Relaxed structures: C2/m Zn2V2O7(021) on Pa-3 SrN2O6(110)

2 cells of Zn2V2O7(021) on 1 of SrN2O6(110), with [11-2] along [001]; the film is strained by +3.4% and −2.4% in the plane and −0.7% along its normal. The learned potential PET-MAD placed the film on the substrate, for up to three pairs of terminations. DFT then relaxed up to 6 Å on each side of the interface, with the rest of the substrate held and the rest of the film rigid, and the same atoms of each slab alone.

The interface (28 N, 168 O, 14 Sr, 24 V and 24 Zn atoms), relaxed in r2SCAN+rVV10:
258
Lattice="7.684 0 0 0 10.8668 0 0 0 53.76" pbc="T T F"
O 0.9 1.478 7.224
O 1.014 3.648 7.209
N 0.66 2.595 7.72
O 5.483 4.464 8.084
O 2.029 6.679 8.058
O 7.678 2.624 8.819
O 7.231 8.346 8.815
O 4.092 3.133 9.101
N 5.054 3.917 9.109
Sr 0.042 5.324 9.124
N 2.544 7.091 9.107
O 3.641 7.663 9.129
Sr 0 0.117 9.238
N 6.407 8.258 9.759
O 5.633 4.154 10.224
O 1.929 6.908 10.215
O 5.847 9.307 10.196
O 6.136 7.158 10.272
O 2.085 9.839 10.29
O 2.186 1.137 10.365
N 2.64 0.019 10.708
O 5.924 1.325 10.722
O 1.716 4.021 10.759
O 3.62 10.813 11.46
Sr 3.85 2.792 11.741
Sr 3.814 8.134 11.727
N 6.424 1.024 11.826
N 1.194 4.406 11.833
O 0.171 5.118 11.808
O 7.465 0.32 11.863
O 4.017 5.526 12.069
N 5.035 5.48 12.796
O 5.897 1.418 12.878
O 1.699 4.075 12.925
O 5.612 6.539 13.128
O 1.64 9.26 13.128
O 5.477 4.377 13.187
O 1.758 7.095 13.153
O 5.518 9.514 13.415
O 2.098 1.304 13.463
N 1.195 8.15 13.503
O 0.168 8.102 14.23
Sr 0 0 14.529
N 2.646 1.691 14.529
O 3.674 2.418 14.481
Sr 0 5.433 14.529
N 5.037 9.176 14.529
O 4.011 8.449 14.577
O 7.516 2.765 14.828
O 2.166 1.352 15.643
N 6.488 2.717 15.555
O 5.586 9.563 15.595
O 2.098 4.368 15.833
O 6.008 1.603 15.893
O 5.94 3.783 15.942
O 2.166 6.548 15.881
O 6.008 6.798 16.131
N 2.646 5.433 16.22
O 1.744 9.454 16.18
O 3.674 5.385 16.947
Sr 3.842 2.717 17.246
N 6.488 6.46 17.246
Sr 3.842 8.15 17.246
N 1.195 9.841 17.246
O 0.168 10.568 17.197
O 7.516 5.732 17.294
O 4.011 0.048 17.544
N 5.037 0 18.272
O 5.94 6.846 18.311
O 1.676 9.502 18.36
O 1.744 1.651 18.55
O 1.676 3.831 18.598
O 5.518 9.753 18.61
O 5.586 1.066 18.658
O 5.518 4.081 18.848
N 1.195 2.717 18.936
O 2.098 6.737 18.897
O 0.168 2.668 19.664
O 3.674 7.852 19.914
Sr 0 0 19.962
O 4.011 3.015 20.011
N 5.037 3.743 19.962
Sr 0 5.433 19.962
N 2.646 7.124 19.962
O 7.516 8.198 20.261
O 5.586 4.129 21.028
N 6.488 8.15 20.988
O 2.171 6.786 21.069
O 2.212 1.042 21.226
O 6.019 7.04 21.33
O 2.064 9.748 21.33
O 5.941 9.207 21.377
O 5.974 1.355 21.483
N 2.655 10.813 21.632
O 1.609 4.057 21.793
O 3.683 10.774 22.343
O 7.465 0.247 22.61
N 6.43 0.966 22.579
Sr 3.805 2.731 22.623
Sr 3.847 8.139 22.719
N 1.13 4.559 22.842
O 0.168 5.366 22.763
O 3.989 5.47 22.95
O 5.867 1.284 23.642
N 4.949 5.439 23.75
O 1.606 4.258 23.951
O 2.048 1.433 24.051
O 5.487 4.359 24.055
O 1.785 9.152 24.121
O 5.371 6.52 24.244
O 1.917 7.026 24.523
N 1.269 8.091 24.549
O 5.047 9.385 24.707
O 0.091 8.107 24.984
N 2.677 1.635 25.144
O 3.709 2.321 25.143
Sr 0.035 10.851 25.195
O 7.366 2.67 25.46
Sr 7.449 5.517 25.544
N 4.936 9.304 25.951
O 2.222 1.134 26.182
O 4.18 8.524 26.509
N 0.129 2.688 26.613
O 5.679 10.109 26.633
O 0.874 3.638 26.952
O 1.248 9.675 27.037
O 5.577 4.537 27.118
O 7.543 1.75 27.401
O 6.94 8.184 28.247
O 0.52 5.803 28.264
O 3.464 3.087 28.388
V 4.886 4.501 28.583
V 1.344 9.961 28.627
Zn 1.785 4.345 28.74
Zn 5.85 9.789 28.678
O 3.322 5.518 28.769
O 2.524 0.417 28.864
O 5.215 0.818 28.861
V 3.742 1.577 29.212
V 7.177 6.809 29.161
O 5.636 6.034 29.326
O 7.582 10.657 29.267
Zn 7.037 1.774 29.417
Zn 3.48 7.298 29.396
O 1.943 8.581 29.487
O 5.732 3.366 29.605
O 0.951 3.103 30.02
O 4.795 8.711 29.961
O 7.673 7.105 30.811
O 3.685 1.837 30.888
O 6.947 1.674 31.438
O 3.158 7.295 31.451
Zn 1.414 8.426 31.483
Zn 5.375 3.07 31.631
V 0.89 3.435 31.718
V 4.847 8.816 31.711
O 4.669 4.926 31.814
O 1.994 4.791 31.912
O 6.258 9.902 31.914
O 1.202 10.414 31.929
O 7.144 4.218 32.194
V 7.389 0.257 32.349
V 3.369 5.8 32.345
O 3.67 9.797 32.304
Zn 2.978 0.791 32.433
Zn 6.918 6.224 32.434
O 1.504 2.221 32.777
O 5.386 7.531 32.757
O 4.673 2.08 33.209
O 0.831 7.513 33.209
O 7.3 0.571 34.02
O 3.458 6.004 34.02
O 2.817 0.565 34.466
O 6.659 5.998 34.466
Zn 1.325 1.951 34.809
Zn 5.167 7.385 34.809
V 4.605 2.317 34.893
V 0.763 7.75 34.893
O 0.843 3.929 34.996
O 4.686 9.362 34.996
O 5.855 3.491 35.195
O 2.013 8.925 35.195
O 3.18 3.062 35.39
O 7.022 8.495 35.39
V 7.102 4.674 35.496
V 3.26 10.107 35.496
Zn 2.696 5.037 35.58
Zn 6.538 10.471 35.58
O 5.033 0.986 35.918
O 1.191 6.419 35.918
O 0.555 0.987 36.367
O 4.397 6.421 36.367
O 7.024 4.911 37.178
O 3.182 10.345 37.178
O 2.541 4.906 37.624
O 6.383 10.339 37.624
Zn 4.891 0.859 37.967
Zn 1.049 6.292 37.967
V 0.487 1.224 38.051
V 4.329 6.658 38.051
O 4.409 2.836 38.154
O 0.567 8.27 38.154
O 1.737 2.399 38.353
O 5.579 7.832 38.353
O 6.746 1.969 38.548
O 2.904 7.403 38.548
V 2.984 3.581 38.654
Zn 6.262 3.945 38.738
V 6.826 9.014 38.654
Zn 2.42 9.378 38.738
O 4.757 5.326 39.076
O 0.915 10.76 39.076
O 0.278 5.328 39.525
O 4.12 10.761 39.525
O 2.906 3.819 40.336
O 6.748 9.252 40.336
O 6.033 3.737 40.769
O 2.191 9.17 40.769
Zn 4.572 5.131 41.123
Zn 0.73 10.565 41.123
V 4.1 0.16 41.199
V 0.258 5.593 41.199
O 0.245 1.644 41.253
O 4.087 7.078 41.253
O 2.682 0.926 41.677
O 5.347 1.279 41.678
O 6.524 6.36 41.677
O 1.505 6.712 41.678
V 6.628 2.499 41.817
V 2.786 7.933 41.817
Zn 2.301 2.9 42.016
Zn 6.143 8.333 42.016
O 0.6 4.132 42.083
O 4.442 9.565 42.083
O 3.766 4.254 42.711
O 7.608 9.688 42.711
O 6.63 2.711 43.56
O 2.788 8.144 43.56
O 1.793 2.619 43.983
O 5.635 8.052 43.983
Zn 0.409 3.986 44.126
Zn 4.251 9.419 44.126
V 4.089 4.422 44.406
V 0.247 9.855 44.406
O 5.513 5.316 44.531
O 1.671 10.75 44.531
O 4.09 0.328 44.669
Zn 5.658 1.446 44.686
O 0.248 5.761 44.669
Zn 1.816 6.879 44.686
V 2.645 1.442 45.005
V 6.487 6.876 45.005
O 4.219 2.805 45.106
O 2.906 5.357 45.123
O 0.377 8.239 45.106
O 6.748 10.791 45.123
O 2.193 1.61 46.501
O 6.035 7.043 46.501

The strained slab of C2/m Zn2V2O7(021) alone (84 O, 24 V and 24 Zn atoms), relaxed in r2SCAN+rVV10:
132
Lattice="7.684 0 0 0 10.8668 0 0 0 33.6" pbc="T T F"
O 5.389 4.316 7.065
O 1.542 9.755 7.084
O 4.675 0.548 8.472
O 3.356 3.103 8.467
O 0.841 5.99 8.473
O 7.194 8.543 8.481
V 4.935 4.472 8.561
V 1.088 9.904 8.581
O 7.329 0.155 8.904
Zn 1.93 4.461 8.882
O 3.493 5.585 8.888
Zn 5.768 9.893 8.893
O 2.061 0.595 9.075
O 5.904 6.03 9.056
V 3.489 1.49 9.178
V 7.332 6.924 9.18
Zn 7.178 1.935 9.438
Zn 3.333 7.359 9.44
O 5.775 3.292 9.579
O 1.932 8.715 9.587
O 0.954 3.2 10.008
O 4.788 8.634 10.028
O 3.814 1.667 10.874
O 7.646 7.089 10.877
O 6.992 1.818 11.496
O 3.148 7.194 11.492
Zn 5.28 3.017 11.558
Zn 1.448 8.439 11.571
V 0.956 3.39 11.755
V 4.751 8.858 11.767
O 2.266 4.599 11.897
O 4.928 4.99 11.91
O 5.958 10.149 11.924
O 0.956 10.382 11.859
O 7.372 4.284 12.329
O 3.401 9.684 12.3
V 7.275 0.335 12.374
V 3.485 5.737 12.377
Zn 3.043 0.785 12.467
Zn 6.838 6.211 12.453
O 1.552 2.149 12.804
O 5.387 7.639 12.809
O 4.675 2.091 13.24
O 0.833 7.525 13.24
O 7.302 0.582 14.051
O 3.46 6.015 14.051
O 2.819 0.576 14.498
O 6.661 6.01 14.498
Zn 1.327 1.962 14.84
Zn 5.169 7.396 14.84
V 4.607 2.328 14.924
V 0.765 7.761 14.924
O 0.846 3.94 15.027
O 4.688 9.373 15.027
O 5.857 3.502 15.226
O 2.015 8.936 15.226
O 3.182 3.073 15.421
O 7.024 8.507 15.421
V 7.104 4.685 15.527
V 3.262 10.118 15.527
Zn 2.698 5.049 15.611
Zn 6.54 10.482 15.611
O 5.035 0.997 15.95
O 1.193 6.43 15.95
O 0.557 0.998 16.398
O 4.399 6.432 16.398
O 7.026 4.922 17.209
O 3.184 10.356 17.209
O 2.543 4.917 17.655
O 6.385 10.35 17.655
Zn 4.893 0.87 17.998
Zn 1.051 6.303 17.998
V 0.489 1.235 18.082
V 4.331 6.669 18.082
O 4.411 2.847 18.185
O 0.569 8.281 18.185
O 1.739 2.41 18.384
O 5.581 7.843 18.384
O 6.748 1.98 18.579
O 2.906 7.414 18.579
V 2.986 3.592 18.685
V 6.828 9.026 18.685
Zn 6.264 3.956 18.769
Zn 2.422 9.389 18.769
O 4.759 5.337 19.108
O 0.917 10.771 19.108
O 0.28 5.339 19.556
O 4.123 10.773 19.556
O 2.908 3.83 20.367
O 6.75 9.263 20.367
O 6.035 3.748 20.8
O 2.193 9.181 20.8
V 4.102 0.171 21.23
Zn 4.574 5.143 21.154
V 0.26 5.604 21.23
Zn 0.732 10.576 21.154
O 0.247 1.655 21.284
O 4.089 7.089 21.284
O 2.684 0.937 21.708
O 5.349 1.29 21.709
O 6.526 6.371 21.708
O 1.507 6.723 21.709
V 6.63 2.51 21.848
V 2.788 7.944 21.848
Zn 2.303 2.911 22.047
Zn 6.145 8.344 22.047
O 0.602 4.143 22.114
O 4.444 9.576 22.114
O 3.768 4.265 22.742
O 7.61 9.699 22.742
O 6.632 2.722 23.591
O 2.79 8.155 23.591
O 1.796 2.63 24.014
O 5.638 8.063 24.014
Zn 0.411 3.997 24.157
Zn 4.253 9.43 24.157
V 4.091 4.433 24.438
V 0.249 9.866 24.438
O 5.515 5.327 24.562
O 1.673 10.761 24.562
O 4.092 0.339 24.7
Zn 5.66 1.457 24.717
O 0.25 5.772 24.7
Zn 1.818 6.891 24.717
V 2.647 1.453 25.036
V 6.489 6.887 25.036
O 4.221 2.817 25.137
O 0.379 8.25 25.137
O 2.908 5.368 25.154
O 6.75 10.802 25.154
O 2.196 1.621 26.532
O 6.038 7.054 26.532
